Relaxed structures from a DFT study of amorphous Al5W; melt-quenched

They can include metastable forms, forms that only their symmetry keeps from distorting, and reference structures, such as a clean host or a free molecule. Many lattices were held, and may come from another functional. Learned potentials proposed many of the starting structures, and made any amorphous part.

A cell of the glass (115 Al and 23 W atoms), relaxed in PBEsol with its volume free:
138
Lattice="13.132 0 0 0 13.132 0 0 0 13.132" pbc="T T T"
Al 6.128 10.521 0.131
Al 1.028 4.621 0.206
Al 4.495 6.714 0.279
Al 7.253 6.67 0.337
Al 12.803 12.266 0.39
Al 11.464 5.742 0.516
Al 9.766 7.891 0.617
Al 5.935 4.205 0.66
Al 0.106 9.638 0.713
W 5.456 1.556 0.773
Al 3.32 9.49 0.763
Al 1.395 7.12 1.062
Al 2.849 1.032 1.284
Al 12.365 2.93 1.28
Al 8.824 4.671 1.361
Al 4.517 12.176 1.447
Al 8.472 10.335 1.489
Al 7.127 12.775 1.711
Al 10.371 12.421 1.845
Al 3.157 4.932 1.873
Al 6.14 8.514 1.947
W 2.028 11.521 2.151
Al 0.34 0.705 2.382
Al 10.954 9.668 2.409
Al 7.197 2.465 2.515
Al 12.181 7.328 2.618
Al 10.01 2.35 2.669
Al 0.411 4.847 2.834
Al 3.639 7.363 2.84
Al 4.419 2.742 2.856
W 1.469 9.063 2.921
Al 5.925 5.627 2.98
Al 8.505 6.884 3.001
Al 1.871 2.584 3.328
Al 10.834 4.965 3.329
Al 12.844 11.446 3.331
Al 3.957 10.221 3.478
Al 3.222 13.064 3.833
W 8.239 4.365 3.935
Al 8.051 9.4 3.86
W 12.446 2.711 3.973
Al 8.518 12.392 3.964
Al 11.29 0.34 4.158
Al 5.805 0.741 4.184
Al 0.821 6.87 4.423
Al 3.012 4.735 4.47
Al 5.526 8.322 4.545
Al 10.268 8.158 4.704
W 12.626 9.218 4.664
Al 10.621 10.856 4.732
Al 6.134 11.222 4.733
Al 1.72 10.916 4.918
Al 5.753 3.783 5.029
Al 8.104 1.733 5.113
Al 1.055 0.684 5.237
W 2.741 8.39 5.155
Al 10.245 3.221 5.336
W 3.628 1.961 5.353
Al 7.056 6.168 5.568
Al 12.447 4.893 5.7
Al 9.775 5.825 5.844
Al 1.278 3.255 5.889
Al 4.27 6.307 6.017
W 8.371 10.581 6.203
W 12.66 11.889 6.303
W 9.797 12.691 6.286
Al 11.876 1.471 6.431
Al 4.131 10.17 6.366
Al 4.472 12.793 6.382
Al 12.173 7.432 6.603
W 1.612 5.953 6.704
W 8.06 3.89 6.788
Al 8.584 8.097 6.757
Al 7.193 12.906 6.783
Al 5.904 2.065 6.955
Al 3.581 3.951 6.984
Al 0.855 9.288 7.028
W 5.871 8.046 7.123
Al 11.071 9.978 7.253
Al 2.152 11.715 7.435
Al 9.086 1.605 7.723
Al 5.945 4.933 7.709
Al 3.21 7.999 7.72
Al 6.338 10.643 7.782
Al 3.079 1.336 7.961
Al 0.545 0.546 8.113
Al 10.312 4.088 8.094
Al 8.38 6.014 8.404
Al 1.475 4.172 8.613
Al 12.307 5.754 8.575
Al 11.024 12.814 8.554
Al 12.34 2.639 8.816
W 13.124 11.132 8.84
Al 8.757 11.238 8.819
W 3.821 5.706 8.884
Al 4.382 11.877 9.096
Al 10.154 8.025 9.192
W 7.637 8.72 9.216
Al 7.48 3.089 9.332
W 1.475 6.864 9.325
Al 5.649 0.946 9.351
W 12.62 8.605 9.378
Al 4.924 9.215 9.353
Al 2.126 9.636 9.538
Al 6.036 6.786 9.592
Al 3.983 3.14 9.743
W 1.456 2.056 10.101
Al 1.996 12.462 10.114
Al 8.007 0.397 10.336
Al 10.169 2.055 10.314
Al 10.926 10.768 10.349
Al 12.631 0.274 10.631
W 6.608 11.01 10.56
Al 10.394 4.954 10.692
Al 2.204 4.781 11.009
Al 3.619 7.444 10.959
Al 8.484 6.884 11.13
Al 5.085 4.997 11.254
Al 12.896 6.057 11.26
Al 12.622 3.341 11.422
Al 8.769 9.58 11.444
Al 0.134 10.629 11.407
Al 3.486 1.087 11.538
Al 4.058 10.529 11.451
W 5.958 2.491 11.552
Al 6.177 8.466 11.626
Al 1.222 8.237 11.701
Al 7.953 4.258 11.813
Al 11.451 8.327 11.759
Al 5.811 12.961 11.971
Al 10.56 0.17 12.312
Al 8.376 11.906 12.485
Al 0.949 1.487 12.669
Al 2.221 11.903 12.754
Al 8.047 1.522 12.945
Al 10.261 3.039 12.87
Al 3.525 3.359 12.888
W 10.698 10.524 13.057

A cell of the glass (115 Al and 23 W atoms), relaxed in PBEsol with its volume free:
138
Lattice="13.1042 0 0 0 13.1042 0 0 0 13.1042" pbc="T T T"
Al 0.291 5.483 0.209
Al 2.743 7.246 0.221
Al 11.435 1.219 0.413
Al 5.13 8.668 0.358
W 0.726 2.697 0.492
Al 9.216 3.112 0.526
W 2.856 4.602 0.538
Al 10.392 10.354 0.671
Al 2.304 10.727 0.77
Al 0.804 13.044 0.87
Al 4.899 0.661 1.032
Al 4.947 3.257 1.347
Al 7.481 7.295 1.319
Al 0.712 8.627 1.398
Al 7.379 12.962 1.358
W 11.574 3.849 1.459
Al 7.152 4.598 1.642
Al 5.289 11.022 1.657
Al 7.858 10.141 1.778
Al 4.749 6.308 1.91
Al 10.172 8.085 1.9
Al 9.845 12.649 1.939
W 2.575 1.932 2.17
Al 9.547 5.434 2.22
Al 12.295 11.461 2.326
Al 12.219 6.306 2.548
Al 1.995 6.436 2.495
Al 0.891 4.102 2.636
Al 3.24 8.722 2.595
Al 3.02 12.49 2.57
Al 7.226 2.148 2.814
Al 12.77 1.752 2.855
Al 10.058 2.065 2.918
W 5.794 8.696 2.955
Al 3.512 4.374 3.275
W 1.435 10.512 3.403
Al 12.261 8.806 3.501
W 9.99 10.443 3.451
Al 5.811 12.863 3.598
Al 4.614 2.052 3.807
Al 6.712 6.362 3.89
Al 8.31 8.389 3.909
Al 11.419 4.114 4.002
W 11.161 0.02 4.239
Al 4.195 10.56 4.249
Al 7.279 10.676 4.338
Al 0.831 13.036 4.309
Al 8.394 13.082 4.361
W 3.991 6.712 4.483
Al 1.935 2.411 4.69
Al 8.592 3.289 4.82
Al 1.559 5.317 4.801
Al 9.453 6.102 4.77
Al 5.83 4.171 4.937
Al 1.99 8.45 4.906
W 12.236 10.89 5.032
W 3.496 0.009 5.064
Al 12.225 6.205 5.398
W 6.597 1.715 5.502
Al 10.249 8.902 5.618
Al 12.462 2.309 5.737
W 5.853 8.854 5.664
W 9.925 1.241 6.125
Al 1.69 11.34 6.068
Al 9.817 11.569 6.16
Al 5.873 12.359 6.168
Al 12.771 8.578 6.264
W 10.48 4.186 6.41
Al 3.659 5.006 6.433
Al 4.044 2.278 6.528
Al 5.876 6.368 6.463
Al 12.349 12.99 6.732
Al 8.119 5.164 6.868
W 1.395 6.719 6.936
Al 3.745 7.824 6.907
Al 4.163 10.44 6.922
W 1.59 1.039 7.014
Al 1.567 3.679 7.025
Al 7.915 7.886 7.179
Al 7.425 10.423 7.207
Al 10.387 6.769 7.322
Al 8.225 2.658 7.584
W 7.96 12.955 7.647
W 5.83 4.038 7.666
Al 3.678 12.862 7.747
Al 12.477 4.926 7.819
Al 1.743 9.361 7.757
Al 12.092 10.572 7.865
Al 5.93 1.467 8.234
Al 11.162 2.376 8.219
Al 9.879 9.292 8.321
Al 5.62 8.663 8.568
Al 10.358 12.948 8.607
Al 1.099 12.143 8.737
Al 4.485 5.874 8.877
Al 12.808 7.659 8.881
Al 9.945 4.694 9.005
Al 0.532 2.588 9.082
Al 3.505 3.388 9.065
Al 5.839 12.023 9.057
W 1.553 5.38 9.175
Al 7.355 5.934 9.292
W 3.054 7.911 9.502
Al 3.465 10.689 9.614
Al 2.481 0.961 9.823
Al 8.322 11.266 9.786
W 7.944 8.542 9.994
Al 8.038 1.081 10.079
Al 6.182 3.533 10.188
Al 10.255 7.197 10.211
Al 0.778 9.748 10.197
Al 12.317 5.433 10.476
Al 12.068 12.041 10.555
Al 10.659 1.427 10.743
Al 5.052 0.966 10.834
Al 5.415 7.517 10.98
Al 10.42 9.899 11.003
Al 6.033 10.11 11.008
Al 8.693 3.78 11.077
Al 3.282 5.698 11.212
Al 1.036 7.256 11.24
Al 1.488 3.715 11.293
W 1.665 11.893 11.448
Al 0.305 1.153 11.458
Al 3.054 9.281 11.743
Al 4.198 3.164 11.875
Al 11.779 3.399 11.947
Al 8.041 6.53 11.866
Al 6.867 12.459 11.984
Al 4.24 11.765 12.207
Al 9.62 12.507 12.251
Al 8.216 9.206 12.488
Al 2.747 1.037 12.615
Al 5.641 5.312 12.593
Al 11.806 8.051 12.556
Al 6.863 2.237 12.668
Al 10.492 5.633 12.743
Al 12.882 10.602 12.765

A cell of the glass (115 Al and 23 W atoms), relaxed in PBEsol with its volume free:
138
Lattice="13.0715 0 0 0 13.0715 0 0 0 13.0715" pbc="T T T"
Al 6.555 7.956 0.068
Al 12 11.017 0.112
Al 0.779 13.03 0.069
Al 0.423 4.778 0.248
Al 9.444 7.018 0.325
Al 2.803 1.803 0.537
W 3.128 4.667 0.47
W 10.617 4.539 0.698
Al 1.66 7.151 0.674
Al 12.575 2.417 0.921
Al 12.201 8.538 0.896
W 5.413 2.235 1.121
Al 1.559 9.73 1.156
Al 7.669 1.007 1.316
Al 4.086 8.79 1.382
Al 9.641 9.547 1.428
Al 9.634 12.267 1.377
Al 7.827 3.895 1.534
Al 7.335 10.895 1.631
Al 10.15 1.962 1.934
Al 3.627 11.344 2.038
W 12.004 12.983 2.114
Al 12.124 6.254 2.181
Al 5.318 6.678 2.348
Al 1.637 3.393 2.382
Al 7.711 7.797 2.456
Al 4.795 4.231 2.646
Al 1.596 13.061 2.59
Al 9.374 5.759 2.663
Al 12.693 10.483 2.676
Al 5.634 12.998 2.714
Al 2.59 5.823 2.896
Al 3.724 1.674 3.036
Al 11.303 4.045 3.297
Al 5.551 10.106 3.372
Al 12.713 1.941 3.535
Al 6.54 2.492 3.499
Al 10.902 8.513 3.464
Al 0.776 7.858 3.573
Al 8.133 12.653 3.6
Al 1.971 10.289 3.944
W 7.118 5.369 3.979
W 8.17 9.908 3.986
W 10.529 11.164 4.038
Al 8.903 2.992 4.233
Al 3.506 8.015 4.15
W 3.631 12.39 4.463
Al 12.948 12.391 4.52
Al 10.517 0.745 4.622
Al 0.594 4.872 4.558
Al 1.751 1.539 4.783
Al 3.207 3.705 4.928
Al 8.81 7.475 4.86
Al 6.213 8.009 4.965
Al 4.744 5.868 5.082
W 12.691 9.713 5.226
Al 9.822 5.108 5.312
W 6.235 11.927 5.328
Al 5.034 1.268 5.444
Al 11.882 7.046 5.373
Al 4.206 10.029 5.653
Al 6.02 3.681 5.823
Al 7.732 1.167 5.864
Al 11.795 3.065 5.923
W 8.928 11.935 5.997
Al 10.246 9.486 6.191
Al 1.658 11.553 6.243
Al 1.486 8.243 6.282
Al 7.395 5.995 6.56
Al 7.482 9.709 6.593
Al 11.467 11.815 6.587
Al 2.641 5.672 6.667
W 1.372 3.302 6.903
Al 0.182 0.801 6.952
Al 2.815 1.015 6.96
W 4.07 7.808 6.968
Al 13.031 5.478 7.16
Al 4.257 12.09 7.233
Al 8.376 3.506 7.256
Al 10.207 1.306 7.445
Al 3.98 3.331 7.746
Al 9.254 7.685 7.746
Al 6.118 1.82 7.884
Al 10.532 5.323 7.898
W 12.022 7.778 7.91
Al 0.089 10.166 7.967
W 6.78 12.289 7.95
Al 5.251 5.574 8.163
Al 5.387 9.958 8.245
Al 2.768 9.81 8.264
W 6.711 7.792 8.61
Al 9.514 12.098 8.611
Al 12.245 3.026 8.76
Al 1.45 7.379 8.805
W 1.966 12.341 8.781
Al 12.309 12.522 8.99
Al 1.866 4.628 9.136
W 8.158 5.598 9.12
Al 1.84 1.943 9.151
Al 7.92 10.115 9.204
Al 10.709 9.605 9.308
Al 4.561 0.46 9.452
Al 8.014 1.085 9.549
Al 9.559 3.464 9.692
Al 3.957 7.444 9.659
Al 6.544 3.581 9.886
Al 12.614 5.661 9.862
Al 10.453 6.971 10.065
W 10.623 1.123 10.194
Al 3.804 11.017 10.377
Al 12.824 8.416 10.617
Al 4.001 4.844 10.724
Al 6.573 12.011 10.705
Al 6.25 6.269 10.834
Al 5.795 9.072 10.784
Al 0.053 1.146 10.934
Al 8.298 7.94 10.918
Al 0.816 11.09 10.899
Al 10.698 11.541 11.048
W 2.578 0.395 11.171
W 1.769 6.214 11.225
Al 11.823 3.479 11.517
Al 2.308 8.838 11.488
Al 4.343 2.469 11.631
Al 1.722 3.312 11.563
Al 8.476 4.96 11.825
Al 8.726 0.056 11.955
Al 6.949 2.064 12.042
W 10.543 8.984 11.991
Al 8.31 10.425 12.205
Al 11.843 6.478 12.284
Al 9.541 2.533 12.391
Al 4.128 6.896 12.485
W 11.276 0.504 12.716
Al 2.845 11.377 12.724
Al 4.882 0.089 12.766
Al 5.5 10.59 12.904
Al 5.758 4.623 12.969
